Relaxed structures from a DFT study of interstitial H near the interface of SiO2 on the polar faces of 4H-SiC (model 3)

They can include metastable forms and reference structures, such as a clean host or a free molecule. Learned potentials proposed many of the starting structures, and made any amorphous part.

A periodic cell (C91H9O62Si119, net moment 1 μB), relaxed in r2SCAN:
281
Lattice="11.0972 0 0 -0.4268 11.089 0 -0.2774 0.1456 26.3739" pbc="T T T"
C 4.121 4.499 0.588
C 3.271 7.487 0.571
C 0.034 0.054 0.729
C 8.029 0.789 0.654
C 5.027 1.527 0.679
C 1.955 2.185 0.732
C 10.125 3.014 0.71
C 7.131 3.765 0.662
C 1.151 5.223 0.725
C 6.31 6.71 0.742
C 5.507 9.646 0.657
C 9.295 5.968 0.777
C 0.33 8.174 0.774
C 8.507 8.984 0.803
C 2.412 10.411 0.822
Si 3.713 2.754 1.211
Si 2.863 5.742 1.244
Si 9.768 1.264 1.255
Si 6.736 2.028 1.289
Si 0.721 3.5 1.313
Si 8.845 4.244 1.304
Si 5.847 4.983 1.285
Si -0.108 6.457 1.35
Si 8.026 7.205 1.325
Si 5.01 7.942 1.28
Si 4.187 10.884 1.259
Si 2.026 8.658 1.354
Si 10.226 9.447 1.387
Si 7.171 10.185 1.35
Si 1.62 0.545 1.598
C 3.72 2.761 3.146
C 9.727 1.277 3.183
C 6.725 2.021 3.181
C 0.742 3.499 3.209
C 8.851 4.237 3.202
C 5.857 4.982 3.178
C 2.881 5.732 3.16
C -0.1 6.459 3.236
C 8.014 7.216 3.214
C 5.008 7.94 3.18
C 2.037 8.666 3.244
C 7.163 10.163 3.224
C 4.168 10.885 3.177
C 10.175 9.426 3.267
C 1.61 0.543 3.389
Si 6.299 0.297 3.829
Si 8.437 2.509 3.821
Si 5.438 3.257 3.795
Si 2.452 4.005 3.799
Si 10.562 4.737 3.846
Si 7.574 5.476 3.823
Si 4.581 6.216 3.813
Si 6.722 8.431 3.833
Si 3.741 9.166 3.842
Si 3.341 1.041 3.853
Si 0.308 1.794 3.887
Si 1.606 6.945 3.855
Si 9.723 7.696 3.865
Si 0.765 9.886 3.927
Si 8.878 10.653 3.857
C 6.3 0.292 5.724
C 3.327 1.034 5.744
C 8.434 2.511 5.724
C 5.44 3.255 5.704
C 2.454 4.004 5.71
C 10.569 4.738 5.744
C 7.574 5.474 5.725
C 4.584 6.217 5.715
C 6.721 8.426 5.729
C 3.739 9.168 5.74
C 8.87 10.648 5.75
C 0.321 1.788 5.77
C 1.608 6.95 5.751
C 9.719 7.694 5.757
C 0.763 9.902 5.801
Si 6.725 2.015 6.338
Si 3.725 2.764 6.281
Si 5.863 4.99 6.337
Si 1.61 0.553 6.388
Si 9.714 1.284 6.375
Si 0.753 3.513 6.374
Si 8.861 4.241 6.352
Si 2.886 5.726 6.358
Si -0.099 6.464 6.384
Si 8.008 7.2 6.363
Si 5.016 7.935 6.362
Si 2.039 8.669 6.399
Si 10.146 9.415 6.4
Si 7.158 10.147 6.358
Si 4.175 10.884 6.362
C 9.726 1.286 8.249
C 6.716 2.012 8.229
C 3.776 2.766 8.2
H 4.813 3.171 8.162
C 8.874 4.246 8.232
C 5.854 4.986 8.236
C 8.018 7.204 8.245
C 7.16 10.141 8.24
C 4.163 10.856 8.247
C 1.633 0.573 8.284
C 0.783 3.517 8.268
C 2.865 5.747 8.256
C -0.094 6.476 8.273
C 5.013 7.925 8.252
C 2.031 8.678 8.288
C 10.158 9.427 8.284
Si 10.998 0.064 8.93
Si 8.023 0.777 8.863
Si 5.044 1.426 8.908
Si 10.149 3.006 8.889
Si 7.169 3.755 8.861
Si 1.169 5.25 8.925
Si 9.298 5.978 8.895
Si 6.319 6.719 8.883
Si 3.304 7.462 8.931
Si 0.327 8.197 8.949
Si 8.454 8.926 8.913
Si 5.46 9.637 8.885
Si 2.456 10.394 8.921
Si 2.029 2.288 8.95
Si 4.136 4.629 8.962
C 8.009 0.774 10.723
C 7.164 3.759 10.713
C -0.105 0.071 10.829
C 4.994 1.527 10.755
C 2.055 2.295 10.823
C 10.147 3.003 10.763
C 4.152 4.501 10.809
C 1.177 5.247 10.816
C 9.316 5.982 10.772
C 6.32 6.713 10.752
C 3.299 7.437 10.833
C 8.464 8.923 10.8
C 5.447 9.647 10.763
C 2.457 10.404 10.808
C 0.337 8.211 10.863
Si 6.733 2.023 11.294
Si 1.608 0.557 11.447
Si 9.673 1.295 11.436
Si 0.736 3.524 11.428
Si 8.874 4.255 11.369
Si 5.901 4.991 11.372
Si 8.032 7.182 11.442
Si 5.029 7.916 11.406
Si 7.165 10.141 11.385
Si 4.173 10.877 11.406
Si 3.764 2.779 11.49
Si 2.864 5.713 11.508
Si -0.095 6.482 11.479
Si 2.046 8.695 11.506
Si 10.148 9.443 11.516
C 6.714 1.991 13.084
C 8.896 4.255 13.188
C 5.869 4.98 13.18
C 7.143 10.121 13.249
C 1.61 0.589 13.321
C 9.621 1.295 13.341
C 0.715 3.52 13.297
C 8.039 7.161 13.302
C 5.031 7.884 13.27
C 4.189 10.878 13.276
C 3.789 2.776 13.438
C 2.862 5.681 13.445
C -0.066 6.491 13.388
C 2.082 8.72 13.438
C 10.162 9.467 13.473
Si 6.327 0.332 13.768
Si 0.237 1.797 13.842
Si 6.758 8.358 13.826
Si 3.362 1.024 13.917
Si 8.269 2.64 13.905
Si 5.664 3.279 13.94
Si 10.51 4.761 13.902
Si 4.64 6.138 13.879
Si 2.392 3.911 14.047
Si 9.694 7.689 13.999
Si 3.86 9.156 13.976
Si 8.783 10.666 13.99
Si 7.546 5.284 14.054
Si 1.64 6.994 14.05
Si 0.805 9.994 14.069
C 7.135 3.582 15.157
O 6.424 0.502 15.387
O 3.424 0.844 15.539
O 0.097 1.864 15.456
O 10.282 4.822 15.539
O 4.802 5.954 15.494
H 9.667 7.647 15.483
O 6.711 8.276 15.454
O 4.223 9.136 15.608
O 8.462 10.685 15.625
O 2.063 3.628 15.682
O 1.758 7.177 15.69
O 1.017 10.242 15.715
H 7.159 3.638 16.238
Si 7.11 11.095 16.446
Si 1.019 2.642 16.527
Si 5.564 8.746 16.492
Si 2.405 0.164 16.594
Si 10.535 4.873 17.127
Si 4.715 6.055 17.09
Si 1.867 6.754 17.25
O 1.709 1.438 17.342
O 6.316 9.943 17.292
O 7.903 1.196 17.459
O 0.016 3.414 17.536
O 3.187 5.89 17.54
O 5.236 7.536 17.515
O 0.608 5.857 17.562
O 5.52 4.864 17.804
O 2.734 10.528 17.812
O 9.331 5.482 18.033
O 1.821 7.879 18.413
Si 7.602 1.658 18.952
O 7.044 3.172 19.02
Si 5.733 4.099 19.206
Si 9.634 6.269 19.445
O 10.505 7.655 19.431
Si 2.588 10.53 19.424
O 4.474 3.17 19.629
O 6.532 0.673 19.688
Si 0.907 8.231 19.714
O 8.999 1.596 19.774
O 1.159 9.841 19.842
O 3.836 9.611 19.923
O 8.184 6.671 20.017
O 3.077 0.935 20.065
O 5.987 5.209 20.354
O 10.433 5.178 20.363
O 5.886 7.867 20.511
Si 3.858 2.177 20.76
Si 6.777 6.549 20.787
Si 4.782 8.928 21.04
O 1.361 7.628 21.163
Si 6.285 0.594 21.299
Si 9.055 1.687 21.378
O 5.037 1.543 21.678
O 2.93 3.043 21.757
O 9.409 3.186 21.823
Si 10.36 4.488 21.817
O 5.584 10.154 21.759
O 10.137 0.662 21.994
O 7.614 1.222 21.984
O 3.822 8.118 22.049
O 2.788 5.693 22.087
Si 2.469 7.273 22.286
O 0.694 4.122 22.446
O 7.113 6.391 22.372
Si 2.295 4.246 22.617
O 9.654 5.556 22.785
O 8.737 9.638 23.243
Si 8.264 5.999 23.425
Si 9.503 11.057 23.428
O 2.014 7.594 23.851
O -0.125 11.01 24.1
O 2.705 4.189 24.204
O 8.674 7.28 24.305
Si 8.06 8.741 24.408
O 9.038 0.832 24.457
O 7.774 4.917 24.495
O 6.453 8.616 24.511
O 5.281 4.133 24.595
O 7.146 2.432 24.651
O 4.083 6.409 24.746
O 3.959 9.116 24.673
O 5.963 11.105 24.651
Si 3.168 7.734 25.032
Si 3.918 4.826 25.091
Si 7.597 0.992 25.172
Si 6.761 3.88 25.181
Si 5.387 9.675 25.173
Si 0.821 0.39 25.544
O 1.361 1.965 25.686
O 8.54 9.441 25.778
O 1.745 10.546 25.772
H 4.758 1.655 25.954
H 9.878 3.184 25.985
H 0.819 5.365 26
H 6.053 6.855 26.021
H 0.051 8.329 26.049
H 9.052 6.129 26.062

A periodic cell (C91H9O62Si119, charge +1), relaxed in r2SCAN:
281
Lattice="11.0972 0 0 -0.4268 11.089 0 -0.2774 0.1456 26.3739" pbc="T T T"
C 4.135 4.508 0.586
C 3.285 7.496 0.572
C 0.05 0.063 0.728
C 8.044 0.799 0.65
C 5.041 1.536 0.678
C 1.971 2.194 0.731
C 10.142 3.023 0.707
C 7.147 3.775 0.656
C 1.166 5.232 0.725
C 6.324 6.72 0.739
C 5.52 9.656 0.656
C 9.31 5.979 0.773
C 0.345 8.184 0.772
C 8.521 8.993 0.8
C 2.427 10.421 0.822
Si 9.784 1.273 1.247
Si 3.728 2.763 1.208
Si 2.878 5.75 1.242
Si 6.751 2.038 1.282
Si 0.738 3.509 1.31
Si 8.861 4.254 1.295
Si 5.862 4.992 1.279
Si -0.093 6.467 1.345
Si 8.041 7.215 1.319
Si 5.024 7.952 1.276
Si 7.186 10.195 1.344
Si 4.201 10.894 1.256
Si 2.041 8.668 1.352
Si 10.241 9.457 1.382
Si 1.636 0.554 1.597
C 3.735 2.771 3.145
C 9.744 1.285 3.18
C 6.741 2.032 3.178
C 0.759 3.508 3.21
C 8.868 4.248 3.195
C 5.872 4.991 3.175
C 2.897 5.74 3.161
C -0.085 6.47 3.234
C 8.029 7.226 3.211
C 5.022 7.95 3.179
C 2.051 8.675 3.245
C 7.178 10.172 3.221
C 4.181 10.897 3.179
C 10.189 9.435 3.265
C 1.627 0.553 3.391
Si 6.315 0.307 3.819
Si 8.456 2.52 3.806
Si 5.45 3.267 3.789
Si 2.471 4.012 3.803
Si 10.579 4.747 3.837
Si 7.589 5.485 3.813
Si 4.595 6.225 3.808
Si 6.735 8.441 3.825
Si 3.755 9.177 3.836
Si 8.892 10.662 3.849
Si 3.356 1.057 3.858
Si 0.325 1.803 3.882
Si 1.623 6.953 3.851
Si 9.738 7.706 3.857
Si 0.78 9.895 3.924
C 6.317 0.303 5.721
C 8.459 2.523 5.712
C 5.458 3.266 5.699
C 2.475 4.01 5.717
C 10.588 4.749 5.739
C 7.591 5.485 5.718
C 4.598 6.226 5.714
C 6.733 8.436 5.726
C 3.752 9.179 5.74
C 8.882 10.656 5.749
C 3.344 1.053 5.755
C 0.336 1.797 5.77
C 1.625 6.959 5.751
C 9.732 7.704 5.755
C 0.774 9.91 5.805
Si 6.75 2.035 6.299
Si 3.754 2.786 6.334
Si 8.88 4.256 6.335
Si 5.878 4.996 6.327
Si 7.171 10.154 6.349
Si 4.186 10.896 6.346
Si 1.624 0.562 6.386
Si 9.73 1.292 6.362
Si 0.77 3.523 6.365
Si 2.901 5.731 6.36
Si -0.082 6.475 6.372
Si 8.021 7.21 6.35
Si 5.028 7.943 6.354
Si 2.053 8.677 6.393
Si 10.156 9.423 6.395
C 9.735 1.288 8.245
C 6.77 2.037 8.2
C 3.761 2.775 8.238
C 8.889 4.26 8.223
C 5.872 4.996 8.224
C 8.024 7.211 8.241
C 7.169 10.146 8.246
C 4.184 10.897 8.249
C 1.621 0.564 8.292
C 0.777 3.524 8.264
C 2.896 5.728 8.261
C -0.077 6.485 8.269
C 5.02 7.941 8.251
C 2.049 8.684 8.29
C 10.157 9.428 8.292
Si 5.076 1.541 8.704
Si 8.036 0.78 8.841
Si 7.175 3.781 8.812
Si 11.001 0.064 8.921
Si 2.045 2.295 8.907
Si 10.158 3.013 8.863
Si 4.167 4.499 8.883
Si 1.19 5.251 8.907
Si 9.311 5.992 8.87
Si 6.319 6.723 8.859
Si 3.317 7.445 8.916
Si 0.339 8.205 8.937
Si 8.456 8.922 8.91
Si 5.462 9.657 8.877
Si 2.465 10.406 8.908
H 4.026 1.534 10.166
C 7.984 0.781 10.716
C 10.146 3.002 10.745
C 7.153 3.77 10.677
C 6.319 6.723 10.742
C 10.98 0.076 10.835
C 4.929 1.514 10.798
C 2.054 2.304 10.839
C 4.146 4.501 10.789
C 1.174 5.252 10.811
C 9.316 5.993 10.759
C 3.298 7.442 10.831
C 8.455 8.917 10.828
C 5.444 9.649 10.769
C 2.453 10.412 10.812
C 0.334 8.218 10.862
Si 6.739 2.055 11.253
Si 8.882 4.26 11.303
Si 5.875 5.004 11.311
Si 9.662 1.304 11.42
Si 0.729 3.532 11.417
Si 8.024 7.17 11.437
Si 5.022 7.917 11.397
Si 7.153 10.143 11.388
Si 4.16 10.829 11.44
Si 1.599 0.568 11.451
Si 2.862 5.721 11.484
Si -0.091 6.488 11.466
Si 2.041 8.698 11.498
Si 10.147 9.446 11.516
Si 3.715 2.864 11.575
C 6.675 2.007 13.055
C 8.894 4.263 13.123
C 5.849 4.998 13.125
C 1.596 0.601 13.329
C 9.597 1.31 13.342
C 0.698 3.531 13.297
C 5.022 7.891 13.27
C 7.133 10.122 13.259
C 4.179 10.884 13.301
C 2.856 5.689 13.447
C -0.072 6.498 13.385
C 8.021 7.121 13.365
C 2.072 8.732 13.433
C 3.777 2.803 13.496
C 10.147 9.473 13.478
Si 6.317 0.341 13.773
Si 0.223 1.808 13.848
Si 8.268 2.66 13.836
Si 3.344 1.03 13.942
Si 5.642 3.318 13.901
Si 10.498 4.773 13.893
Si 7.531 5.275 13.883
Si 4.627 6.151 13.877
Si 6.734 8.363 13.852
Si 1.638 7.009 14.048
Si 9.709 7.696 14.023
Si 3.843 9.159 13.987
Si 8.77 10.671 14.001
Si 2.361 3.938 14.079
Si 0.796 10.002 14.079
C 7.157 3.72 15.097
O 6.456 0.594 15.379
O 0.066 1.872 15.457
O 10.184 4.838 15.518
O 4.864 5.947 15.482
H 9.695 7.668 15.505
O 6.699 8.27 15.476
O 3.408 0.856 15.559
O 4.216 9.146 15.612
O 8.45 10.691 15.631
O 2.015 3.648 15.698
O 1.763 7.211 15.68
O 1.003 10.253 15.72
H 7.176 3.696 16.183
Si 0.976 2.649 16.541
Si 5.545 8.757 16.509
Si 7.106 11.127 16.457
Si 2.382 0.174 16.614
Si 10.49 4.894 17.11
Si 4.715 6.052 17.084
Si 1.859 6.758 17.237
O 1.674 1.449 17.348
O 6.286 9.978 17.275
O 7.912 1.225 17.46
O -0.046 3.428 17.518
O 0.591 5.858 17.492
O 3.177 5.875 17.481
O 5.214 7.541 17.517
O 5.519 4.866 17.799
O 2.719 10.537 17.818
O 9.307 5.522 18.019
O 1.825 7.854 18.42
Si 7.614 1.68 18.965
O 7.051 3.192 19.012
Si 5.733 4.107 19.212
Si 9.623 6.281 19.45
O 10.509 7.657 19.423
Si 2.589 10.536 19.436
O 4.476 3.173 19.62
O 6.543 0.688 19.685
Si 0.91 8.224 19.723
O 9.012 1.617 19.775
O 1.163 9.834 19.841
O 3.845 9.622 19.914
O 8.178 6.686 20.023
O 3.074 0.944 20.064
O 5.981 5.224 20.349
O 10.426 5.172 20.337
O 5.882 7.877 20.509
Si 3.859 2.185 20.762
Si 6.771 6.561 20.797
Si 4.785 8.942 21.043
O 1.358 7.622 21.169
Si 6.293 0.607 21.3
Si 9.069 1.698 21.384
O 5.043 1.554 21.672
O 2.933 3.056 21.75
O 9.424 3.196 21.828
Si 10.366 4.503 21.808
O 5.591 10.166 21.754
O 10.147 0.666 21.991
O 7.622 1.236 21.98
O 3.815 8.141 22.047
O 2.809 5.706 22.086
Si 2.474 7.28 22.294
O 0.704 4.153 22.435
O 7.105 6.398 22.378
Si 2.306 4.261 22.616
O 9.653 5.584 22.752
O 8.751 9.644 23.241
Si 8.27 6.009 23.42
Si 9.517 11.063 23.428
O 2.02 7.601 23.856
O -0.11 11.02 24.098
O 2.717 4.198 24.2
O 8.681 7.286 24.304
Si 8.072 8.749 24.406
O 9.05 0.84 24.452
O 7.798 4.915 24.486
O 6.465 8.625 24.51
O 7.153 2.438 24.647
O 5.297 4.149 24.59
O 5.974 11.113 24.648
O 4.093 6.42 24.745
O 3.97 9.124 24.672
Si 3.179 7.743 25.034
Si 3.932 4.836 25.088
Si 7.609 1 25.168
Si 6.775 3.888 25.174
Si 5.398 9.684 25.171
Si 0.838 0.399 25.542
O 1.377 1.974 25.686
O 8.556 9.45 25.776
O 1.76 10.554 25.773
H 4.771 1.664 25.952
H 9.898 3.193 25.982
H 0.835 5.373 25.999
H 6.066 6.866 26.018
H 0.068 8.34 26.048
H 9.068 6.142 26.057

A periodic cell (C91H9O62Si119, charge -1), relaxed in r2SCAN:
281
Lattice="11.0972 0 0 -0.4268 11.089 0 -0.2774 0.1456 26.3739" pbc="T T T"
C 4.122 4.502 0.588
C 3.271 7.491 0.573
C 0.035 0.056 0.729
C 8.03 0.793 0.654
C 5.027 1.53 0.679
C 1.957 2.188 0.733
C 10.128 3.016 0.707
C 7.133 3.769 0.66
C 1.152 5.225 0.726
C 6.311 6.714 0.741
C 5.508 9.649 0.657
C 9.297 5.972 0.774
C 0.332 8.177 0.777
C 8.509 8.989 0.803
C 2.413 10.413 0.822
Si 3.714 2.756 1.222
Si 9.771 1.268 1.262
Si 6.735 2.032 1.297
Si 0.723 3.502 1.321
Si 8.849 4.247 1.306
Si 5.849 4.987 1.293
Si 2.862 5.744 1.252
Si 8.029 7.209 1.329
Si 5.012 7.946 1.288
Si 4.187 10.889 1.266
Si -0.106 6.46 1.358
Si 2.027 8.662 1.365
Si 10.228 9.45 1.396
Si 7.173 10.188 1.357
Si 1.623 0.548 1.604
C 3.72 2.764 3.145
C 9.729 1.278 3.182
C 6.726 2.025 3.181
C 0.743 3.502 3.21
C 8.855 4.24 3.193
C 5.858 4.985 3.176
C 2.882 5.736 3.156
C -0.097 6.462 3.237
C 8.017 7.221 3.21
C 5.008 7.946 3.18
C 2.039 8.669 3.248
C 7.165 10.166 3.223
C 4.168 10.89 3.175
C 10.176 9.429 3.268
C 1.612 0.545 3.39
Si 6.298 0.299 3.836
Si 8.441 2.514 3.823
Si 5.435 3.26 3.81
Si 2.455 4.007 3.814
Si 7.579 5.478 3.823
Si 4.58 6.22 3.819
Si 6.723 8.434 3.838
Si 3.343 1.047 3.87
Si 0.311 1.796 3.895
Si 10.562 4.739 3.853
Si 1.611 6.946 3.866
Si 9.726 7.698 3.87
Si 3.743 9.174 3.854
Si 0.767 9.889 3.936
Si 8.878 10.656 3.863
C 6.3 0.292 5.72
C 3.328 1.041 5.745
C 8.442 2.516 5.713
C 5.441 3.259 5.704
C 2.456 4.008 5.707
C 10.568 4.741 5.744
C 7.584 5.479 5.709
C 4.583 6.224 5.707
C 6.723 8.429 5.729
C 3.741 9.181 5.746
C 0.322 1.789 5.772
C 1.615 6.951 5.756
C 9.722 7.697 5.758
C 0.762 9.901 5.806
C 8.87 10.649 5.752
Si 6.731 2.019 6.333
Si 3.726 2.772 6.346
Si 5.869 4.999 6.33
Si 1.615 0.554 6.398
Si 9.714 1.289 6.377
Si 0.756 3.519 6.379
Si 8.856 4.244 6.364
Si 2.894 5.717 6.386
Si -0.093 6.464 6.386
Si 8.009 7.2 6.361
Si 5.012 7.94 6.367
Si 2.045 8.67 6.407
Si 10.145 9.416 6.406
Si 7.155 10.151 6.364
Si 4.174 10.906 6.393
C 6.761 1.988 8.184
C 3.665 2.756 8.188
C 8.844 4.242 8.242
C 5.879 5.044 8.181
C 8.023 7.208 8.244
C 1.602 0.546 8.29
C 9.725 1.278 8.252
C 0.746 3.516 8.267
C 2.908 5.703 8.271
C -0.087 6.472 8.275
C 5.01 7.95 8.254
C 2.042 8.676 8.294
C 10.148 9.419 8.295
C 7.162 10.135 8.251
C 4.172 10.928 8.27
Si 8.015 0.779 8.845
Si 6.31 6.726 8.85
Si 10.993 0.056 8.921
Si 5.025 1.655 8.892
Si 2.025 2.281 8.897
Si 10.129 3.014 8.867
Si 7.064 3.733 8.853
Si 4.237 4.405 8.905
Si 1.2 5.237 8.903
Si 9.294 5.966 8.873
Si 3.312 7.422 8.912
Si 0.335 8.195 8.936
Si 8.446 8.914 8.911
Si 5.436 9.679 8.876
Si 2.476 10.413 8.909
H 5.418 3.264 9.454
C 8.004 0.77 10.727
C 7.181 3.762 10.723
C 6.318 6.717 10.739
C -0.113 0.065 10.836
C 4.989 1.52 10.783
C 2.043 2.289 10.819
C 10.151 2.995 10.753
C 4.133 4.502 10.808
C 1.174 5.244 10.811
C 9.319 5.986 10.764
C 3.299 7.437 10.832
C 8.456 8.907 10.829
C 5.443 9.651 10.768
C 2.454 10.406 10.81
C 0.337 8.212 10.861
Si 6.721 2.025 11.288
Si 8.887 4.25 11.314
Si 5.875 4.986 11.312
Si 1.609 0.562 11.432
Si 9.667 1.295 11.416
Si 0.742 3.516 11.405
Si 8.022 7.16 11.427
Si 5.025 7.921 11.384
Si 7.154 10.142 11.379
Si 4.17 10.887 11.395
Si 3.762 2.782 11.471
Si 2.867 5.708 11.477
Si -0.087 6.48 11.454
Si 2.051 8.699 11.486
Si 10.15 9.439 11.506
C 6.722 2.001 13.104
C 8.915 4.262 13.143
C 5.861 4.996 13.135
C 1.609 0.594 13.323
C 9.617 1.305 13.35
C 0.714 3.524 13.294
C 5.03 7.888 13.266
C 7.142 10.116 13.261
C 4.19 10.882 13.286
C -0.062 6.495 13.381
C 8.029 7.117 13.362
C 2.081 8.726 13.434
C 3.792 2.787 13.463
C 2.862 5.687 13.45
C 10.156 9.466 13.477
Si 6.323 0.337 13.772
Si 0.242 1.8 13.837
Si 6.742 8.359 13.84
Si 3.363 1.029 13.92
Si 8.29 2.66 13.863
Si 5.651 3.306 13.895
Si 10.521 4.768 13.885
Si 7.542 5.273 13.886
Si 4.633 6.147 13.863
Si 2.391 3.922 14.047
Si 1.647 7.001 14.038
Si 9.716 7.69 14.011
Si 3.855 9.164 13.967
Si 8.78 10.668 13.992
Si 0.807 9.998 14.064
C 7.171 3.736 15.118
O 6.438 0.548 15.395
O 3.42 0.851 15.549
O 0.091 1.866 15.455
O 10.236 4.846 15.525
O 4.852 5.957 15.482
H 9.703 7.658 15.496
O 6.708 8.262 15.471
O 4.222 9.137 15.609
O 8.46 10.685 15.634
O 2.045 3.645 15.69
O 1.747 7.194 15.686
O 1.009 10.246 15.718
H 7.177 3.729 16.203
Si 7.109 11.102 16.449
Si 1.009 2.648 16.522
Si 5.553 8.749 16.495
Si 2.393 0.171 16.592
Si 10.522 4.883 17.108
Si 4.714 6.057 17.074
Si 1.861 6.756 17.235
O 1.697 1.446 17.346
O 6.305 9.952 17.289
O 7.907 1.203 17.463
O -0.008 3.421 17.52
O 0.603 5.856 17.547
O 3.183 5.885 17.504
O 5.225 7.538 17.52
O 5.513 4.866 17.799
O 2.723 10.534 17.812
O 9.323 5.497 18.022
O 1.826 7.863 18.418
Si 7.603 1.667 18.956
O 7.043 3.182 19.015
Si 5.728 4.104 19.202
Si 9.631 6.27 19.44
O 10.507 7.654 19.43
Si 2.584 10.533 19.422
O 4.472 3.171 19.624
O 6.53 0.684 19.688
Si 0.911 8.224 19.716
O 8.998 1.607 19.779
O 1.159 9.835 19.841
O 3.837 9.618 19.918
O 8.18 6.674 20.011
O 3.07 0.938 20.065
O 5.98 5.218 20.345
O 10.426 5.172 20.351
O 5.888 7.875 20.508
Si 3.851 2.182 20.758
Si 6.775 6.554 20.787
Si 4.782 8.935 21.037
O 1.359 7.626 21.167
Si 6.282 0.603 21.3
Si 9.055 1.691 21.386
O 5.03 1.548 21.675
O 2.923 3.052 21.747
O 9.414 3.19 21.827
Si 10.359 4.495 21.815
O 5.584 10.161 21.752
O 10.131 0.66 21.996
O 7.607 1.236 21.981
O 3.819 8.124 22.041
O 2.791 5.699 22.084
Si 2.469 7.277 22.295
O 0.696 4.137 22.441
O 7.109 6.389 22.367
Si 2.298 4.254 22.622
O 9.649 5.572 22.767
O 8.738 9.64 23.242
Si 8.259 6 23.425
Si 9.501 11.059 23.438
O 2.013 7.603 23.852
O -0.126 11.02 24.102
O 2.712 4.189 24.2
O 8.668 7.284 24.297
O 9.028 0.84 24.449
Si 8.056 8.746 24.41
O 7.78 4.905 24.481
O 6.449 8.62 24.502
O 7.135 2.431 24.647
O 5.285 4.148 24.589
O 5.963 11.104 24.647
O 4.073 6.412 24.739
O 3.961 9.116 24.668
Si 3.167 7.739 25.045
Si 3.921 4.83 25.102
Si 7.591 0.996 25.181
Si 6.76 3.881 25.187
Si 5.386 9.678 25.181
Si 0.822 0.392 25.553
O 1.363 1.967 25.684
O 8.538 9.446 25.775
O 1.745 10.546 25.769
H 4.757 1.659 25.954
H 9.884 3.183 25.983
H 0.817 5.367 26.001
H 6.052 6.858 26.02
H 9.061 6.134 26.06
H 0.055 8.334 26.053
